Relaxed crystal structures

MgSnN2 (I-42d), relaxed in HSE06:
{"group": "I-42d", "cell": {"a": 4.82, "c": 9.539}, "sites": [["Sn", "4a", 0, 0, 0], ["Mg", "4b", 0, 0, 0.5], ["N", "8d", 0.2442, 0.25, 0.125]]}

MgSnN2 (P-4m2), relaxed in HSE06:
{"group": "P-4m2", "cell": {"a": 3.37, "c": 4.855}, "sites": [["Sn", "1a", 0, 0, 0], ["Mg", "1c", 0.5, 0.5, 0.5], ["N", "2g", 0, 0.5, 0.2475]]}

CsTaN2 (Fd-3m), relaxed in HSE06:
{"group": "Fd-3m", "origin": 2, "cell": {"a": 8.885}, "sites": [["Cs", "8a", 0.125, 0.125, 0.125], ["Ta", "8b", 0.375, 0.375, 0.375], ["N", "16d", 0.5, 0.5, 0.5]]}
